Relaxed crystal structures

Sn2Te3 (P-31m), relaxed in r2SCAN+rVV10:
{"group": "P-31m", "cell": {"a": 7.434, "c": 7.966}, "sites": [["Sn", "4h", "1/3", "2/3", 0.1782], ["Te", "6k", 0.302, 0, 0.3013]]}

Sn5Se6 (C2/m), relaxed in r2SCAN+rVV10:
{"group": "C2/m", "cell": {"a": 21.481, "b": 4.122, "c": 7.177, "beta": 109.85}, "sites": [["Sn", "2a", 0, 0, 0], ["Sn", "4i", 0.6587, 0, 0.3324], ["Sn", "4i", 0.165, 0, 0.826], ["Se", "4i", 0.5814, 0, 0.9207], ["Se", "4i", 0.0819, 0, 0.4098], ["Se", "4i", 0.2516, 0, 0.2386]]}
